Relaxed structures from a DFT study of these cases:
- MoOCl4 adsorbed on a disordered RuO2 layer on Ru(0001), with 3.8 OH per nm² (a model of ruthenium's native oxide)
- the reaction O-H* + MoOCl4 → O-MoOCl3* + HCl on a disordered RuO2 layer on Ru(0001), with 3.8 OH per nm² (a model of ruthenium's native oxide)
- the reaction MoOCl4 → MoOCl3* + Cl* on a disordered RuO2 layer on Ru(0001), with 3.8 OH per nm² (a model of ruthenium's native oxide)
- the reaction MoOCl4 → MoCl4* + O* on a disordered RuO2 layer on Ru(0001), with 3.8 OH per nm² (a model of ruthenium's native oxide)

They can include metastable forms and reference structures, such as a clean host or a free molecule. Learned potentials proposed many of the starting structures, and made any amorphous part.

A slab (H6O35Ru91, net moment 3.6 μB), relaxed in r2SCAN+rVV10 with the first 25 atoms held:
132
Lattice="13.485 0 0 -6.7425 11.6784 0 0 0 27.5" pbc="T T F"
Ru 1.348 0.779 6
Ru 4.045 0.779 6
Ru 6.742 0.779 6
Ru 9.44 0.779 6
Ru 12.136 0.779 6
Ru 0 3.114 6
Ru 2.697 3.114 6
Ru 5.394 3.114 6
Ru 8.091 3.114 6
Ru 10.788 3.114 6
Ru -1.348 5.45 6
Ru 1.348 5.45 6
Ru 4.045 5.45 6
Ru 6.742 5.45 6
Ru 9.44 5.45 6
Ru -2.697 7.786 6
Ru 0 7.786 6
Ru 2.697 7.786 6
Ru 5.394 7.786 6
Ru 8.091 7.786 6
Ru -4.045 10.121 6
Ru -1.348 10.121 6
Ru 1.348 10.121 6
Ru 4.045 10.121 6
Ru 6.742 10.121 6
Ru 5.387 1.558 8.038
Ru 1.334 3.901 8.024
Ru 4.036 3.898 8.04
Ru 9.432 3.877 8.014
Ru -2.679 6.226 8.022
Ru -0.017 6.245 8.032
Ru -4.048 8.543 8.041
Ru 1.355 8.568 8.035
Ru 6.744 8.557 8.016
Ru -5.392 10.922 8.022
Ru -2.695 10.889 8.037
Ru 0.001 1.542 8.073
Ru 8.099 1.544 8.065
Ru 10.783 1.542 8.077
Ru 2.669 1.564 8.063
Ru -1.363 3.895 8.057
Ru 6.746 3.88 8.057
Ru 2.732 6.233 8.053
Ru 5.409 6.206 8.078
Ru 8.074 6.236 8.053
Ru -1.344 8.574 8.056
Ru 4.076 8.588 8.07
Ru -0.004 10.888 8.066
Ru 2.713 10.889 8.102
Ru 5.394 10.912 8.071
Ru 9.446 5.422 10.031
Ru 1.347 5.527 10.03
Ru 6.685 0.751 10.116
Ru 4.028 0.866 10.092
Ru 8.083 3.044 10.114
Ru 5.412 3.085 10.111
Ru 10.742 3.093 10.061
Ru -0.037 3.191 10.075
Ru 2.586 3.16 10.126
Ru 6.779 5.36 10.141
Ru -2.688 7.735 10.083
Ru -0.008 7.795 10.119
Ru 2.775 7.789 10.095
Ru 8.162 7.772 10.133
Ru -4.014 10.079 10.074
Ru 6.832 10.245 10.058
Ru 1.335 0.811 10.187
Ru 9.435 0.848 10.203
Ru 12.169 0.811 10.189
Ru -1.306 5.44 10.168
Ru 4.104 5.448 10.167
Ru 5.431 7.688 10.158
Ru 1.251 10.022 10.156
Ru -1.311 10.122 10.195
Ru 4.262 10.05 10.288
O 2.617 10.765 11.386
O -2.86 9.818 11.741
O -0.575 4.272 11.783
O 9.538 5.114 11.943
O 4.002 1.32 11.964
O 8.87 2.211 11.966
O 1.211 6.084 12.001
O 6.557 0.636 12.052
O 2.231 3.462 12.094
O 5.696 7.397 12.078
O 8.456 7.645 12.14
O 2.986 7.964 12.059
O 11.933 1.1 12.214
Ru 6.844 8.931 12.245
O 5.108 9.966 12.225
O 1.381 0.955 12.255
Ru 4.096 3.269 12.318
O 6.905 4.834 12.266
O 4.164 5.292 12.4
Ru 6.566 11.355 12.38
Ru 6.861 2.527 12.464
Ru -3.817 11.484 12.488
Ru -2.98 8.015 12.62
Ru -2.121 5.493 12.72
Ru -0.246 7.488 12.657
Ru 1.691 9.378 12.675
O -5.377 10.239 12.942
Ru -0.858 10.575 12.865
Ru 0.878 4.549 13.16
Ru 2.684 6.457 13.248
O 11.005 3.678 13.324
Ru 8.288 5.869 13.254
Ru 5.818 6.017 13.449
O -1.419 8.727 13.518
O 5.321 2.812 13.587
Ru 12.083 2.097 13.822
Ru 9.323 2.795 13.788
O -0.517 5.837 13.796
O -3.367 6.529 13.829
O 1.302 7.837 13.819
O 0.767 10.609 13.765
O -2.414 11.207 13.758
H 7.712 0.813 14.143
O 0.148 3.011 14.059
O 7.638 1.785 14.241
O 12.944 0.3 14.379
O 8.431 4.295 14.383
O 7.206 6.948 14.415
O 4.31 7.01 14.394
O 2.312 4.913 14.604
H 0.299 0.457 14.832
H 5.556 3.849 14.765
O 10.559 1.922 14.883
O 5.859 4.727 15.123
H 6.811 4.573 15.298
H 4.242 6.722 15.314
H 1.876 5.236 15.404

A slab (Cl4H6MoO36Ru91, net moment 5 μB), relaxed in r2SCAN+rVV10 with the first 25 atoms held:
138
Lattice="13.485 0 0 -6.7425 11.6784 0 0 0 27.5" pbc="T T F"
Ru 1.348 0.779 6
Ru 4.045 0.779 6
Ru 6.742 0.779 6
Ru 9.439 0.779 6
Ru 12.136 0.779 6
Ru 0 3.114 6
Ru 2.697 3.114 6
Ru 5.394 3.114 6
Ru 8.091 3.114 6
Ru 10.788 3.114 6
Ru -1.349 5.45 6
Ru 1.348 5.45 6
Ru 4.045 5.45 6
Ru 6.742 5.45 6
Ru 9.439 5.45 6
Ru -2.697 7.786 6
Ru 0 7.786 6
Ru 2.697 7.786 6
Ru 5.394 7.786 6
Ru 8.091 7.786 6
Ru -4.046 10.121 6
Ru -1.349 10.121 6
Ru 1.348 10.121 6
Ru 4.045 10.121 6
Ru 6.742 10.121 6
Ru 5.384 1.562 8.027
Ru 1.338 3.901 8.028
Ru 4.035 3.9 8.039
Ru 9.431 3.879 8.011
Ru -2.679 6.227 8.022
Ru -0.017 6.243 8.033
Ru -4.046 8.54 8.05
Ru -1.351 8.563 8.045
Ru 1.356 8.573 8.043
Ru 6.746 8.556 8.027
Ru -5.376 10.916 8.032
Ru -2.705 10.891 8.032
Ru 0.007 1.539 8.069
Ru 8.098 1.549 8.061
Ru 10.781 1.546 8.068
Ru 2.665 1.564 8.072
Ru -1.36 3.898 8.056
Ru 6.745 3.881 8.058
Ru 2.73 6.237 8.051
Ru 5.409 6.212 8.079
Ru 8.073 6.245 8.055
Ru 4.077 8.589 8.07
Ru 0.004 10.891 8.063
Ru 2.712 10.886 8.094
Ru 5.393 10.913 8.066
Ru 9.442 5.417 10.025
Ru 1.349 5.534 10.031
Ru 6.679 0.75 10.103
Ru 4.033 0.871 10.106
Ru 5.402 3.085 10.104
Ru 8.087 3.053 10.112
Ru 10.74 3.095 10.054
Ru -0.034 3.192 10.074
Ru 2.597 3.166 10.131
Ru 6.775 5.361 10.137
Ru -2.695 7.731 10.095
Ru -0.009 7.8 10.111
Ru 2.773 7.798 10.101
Ru -3.982 10.057 10.101
Ru -1.306 10.128 10.132
Ru 6.829 10.248 10.054
Ru 1.303 0.839 10.247
Ru 9.434 0.846 10.194
Ru 12.166 0.813 10.171
Ru -1.299 5.444 10.174
Ru 4.1 5.46 10.164
Ru 5.443 7.695 10.164
Ru 8.157 7.787 10.162
Ru 1.247 10.024 10.178
Ru 4.263 10.06 10.278
O 2.611 10.791 11.378
O -0.589 4.287 11.776
O -2.805 9.846 11.822
O 8.883 2.148 11.942
O 9.528 5.076 11.925
O 6.552 0.533 12.013
O 4.004 1.338 11.98
O 1.224 6.11 12.001
O 2.237 3.51 12.1
O 5.713 7.389 12.101
O 2.976 8.023 12.057
O 11.917 1.17 12.187
O 6.874 4.822 12.224
O 8.391 7.628 12.201
O 5.099 10.021 12.163
O 1.318 1.086 12.259
Ru 4.102 3.302 12.313
Ru 6.799 8.952 12.31
Ru 6.554 11.42 12.34
Ru -3.906 11.53 12.318
O 4.156 5.325 12.376
Ru 6.867 2.404 12.453
Ru -3.05 8 12.638
Ru -2.136 5.486 12.711
Ru -0.265 7.526 12.655
Ru -0.879 10.398 12.729
Ru 1.712 9.446 12.774
O -5.371 10.329 12.854
Ru 0.87 4.575 13.158
Ru 2.705 6.508 13.242
Ru 8.262 5.79 13.252
O 10.994 3.695 13.361
Ru 5.79 5.967 13.459
O 5.325 2.719 13.562
O -1.475 8.671 13.563
Ru 12.087 2.122 13.828
Ru 9.332 2.715 13.774
O -0.531 5.86 13.774
O -3.4 6.481 13.823
O 1.286 7.857 13.816
O 0.595 10.573 13.82
O -2.461 11.249 13.838
H 4.56 0.459 14.115
H 7.738 0.687 14.14
O 0.116 3.071 14.06
O 7.665 1.664 14.214
O 12.953 0.371 14.337
O 8.368 4.168 14.304
O 4.301 7.001 14.41
O 2.337 4.932 14.541
O 7.247 6.678 14.546
Cl 3.26 10.063 14.478
H 5.622 3.729 14.733
H 5.597 11.453 14.796
O 10.559 1.877 14.886
Cl 6.389 9.206 14.873
O 5.699 4.652 15.095
H 2.032 5.285 15.392
H 6.542 4.713 15.571
Mo 4.577 8.031 16.01
Cl 2.478 7.377 16.72
O 5.579 7.026 16.862
Cl 4.512 9.845 17.441

A slab (H6O35Ru91, net moment 0.2 μB), relaxed in r2SCAN+rVV10 with the first 25 atoms held:
132
Lattice="13.485 0 0 -6.7425 11.6784 0 0 0 27.5" pbc="T T F"
Ru 1.348 0.779 6
Ru 4.045 0.779 6
Ru 6.742 0.779 6
Ru 9.439 0.779 6
Ru 12.136 0.779 6
Ru 0 3.114 6
Ru 2.697 3.114 6
Ru 5.394 3.114 6
Ru 8.091 3.114 6
Ru 10.788 3.114 6
Ru -1.349 5.45 6
Ru 1.348 5.45 6
Ru 4.045 5.45 6
Ru 6.742 5.45 6
Ru 9.439 5.45 6
Ru -2.697 7.786 6
Ru 0 7.786 6
Ru 2.697 7.786 6
Ru 5.394 7.786 6
Ru 8.091 7.786 6
Ru -4.046 10.121 6
Ru -1.349 10.121 6
Ru 1.348 10.121 6
Ru 4.045 10.121 6
Ru 6.742 10.121 6
Ru 5.385 1.562 8.03
Ru -1.36 3.9 8.049
Ru 1.338 3.909 8.025
Ru 4.037 3.902 8.038
Ru 9.43 3.88 8.016
Ru -2.678 6.225 8.025
Ru -0.013 6.244 8.049
Ru 2.724 6.227 8.049
Ru -4.041 8.545 8.041
Ru 1.351 8.569 8.029
Ru 6.747 8.555 8.018
Ru -5.375 10.917 8.04
Ru -2.701 10.888 8.039
Ru 0.006 1.533 8.061
Ru 10.778 1.547 8.07
Ru 2.665 1.561 8.069
Ru 8.096 1.55 8.067
Ru 6.743 3.881 8.062
Ru 5.41 6.208 8.076
Ru 8.074 6.237 8.054
Ru -1.34 8.568 8.055
Ru 4.077 8.59 8.067
Ru -0.003 10.892 8.061
Ru 2.712 10.89 8.102
Ru 5.388 10.913 8.067
Ru 9.435 5.42 10.035
Ru 6.679 0.759 10.11
Ru 4.028 0.878 10.104
Ru 5.385 3.087 10.109
Ru 8.094 3.059 10.119
Ru 10.744 3.098 10.054
Ru -0.034 3.178 10.057
Ru 2.59 3.157 10.117
Ru 6.776 5.366 10.147
Ru 1.361 5.532 10.061
Ru -2.68 7.741 10.091
Ru 5.438 7.7 10.146
Ru 0.013 7.796 10.137
Ru 2.76 7.796 10.075
Ru 8.17 7.78 10.131
Ru 1.249 10.03 10.148
Ru -4.001 10.07 10.102
Ru 6.815 10.247 10.057
Ru 1.304 0.83 10.233
Ru 12.158 0.805 10.167
Ru 9.425 0.856 10.198
Ru -1.293 5.436 10.184
Ru 4.098 5.461 10.16
Ru -1.304 10.118 10.166
Ru 4.251 10.057 10.28
O 2.598 10.795 11.382
O -0.659 4.176 11.741
O -2.688 9.939 11.817
O 9.492 5.106 11.949
O 6.536 0.628 12.042
O 3.986 1.337 11.982
O 8.818 2.218 11.975
O 2.986 8.079 12.016
O 2.202 3.435 12.1
O 1.337 5.982 12.07
O 5.706 7.405 12.068
O 8.442 7.681 12.144
O 11.863 1.113 12.191
Ru 6.824 8.954 12.249
O 5.08 9.98 12.228
O 1.278 1.043 12.268
Ru 4.079 3.299 12.326
O 6.877 4.852 12.289
Ru -3.922 11.528 12.336
O 4.158 5.331 12.368
Ru 6.519 11.383 12.37
Ru 6.814 2.529 12.485
Ru -2.983 8.078 12.61
Ru -2.172 5.471 12.696
Ru -0.13 7.403 12.654
Ru 1.683 9.44 12.683
Ru -0.798 10.519 12.789
O -5.396 10.284 12.899
Ru 0.78 4.385 13.124
Ru 8.267 5.892 13.256
Ru 2.845 6.613 13.31
O 10.974 3.68 13.365
O -1.35 8.678 13.437
Ru 5.805 6.063 13.474
O 5.26 2.799 13.632
O -0.522 5.766 13.736
Ru 12.02 2.056 13.832
Ru 9.265 2.801 13.791
O -3.359 6.568 13.79
O 0.746 10.615 13.825
O 1.379 7.882 13.853
O -2.462 11.264 13.872
H 7.672 0.814 14.15
H 4.51 0.475 14.184
O 0.04 2.999 14.181
O 7.579 1.784 14.256
O 4.306 6.983 14.345
O 12.836 0.248 14.376
O 8.401 4.318 14.394
O 2.268 4.975 14.446
O 7.205 7.001 14.415
H 5.532 3.888 14.764
H 5.413 11.362 14.766
O 10.462 1.864 14.861
O 5.863 4.756 15.119
H 6.816 4.577 15.27
H 1.893 5.246 15.293
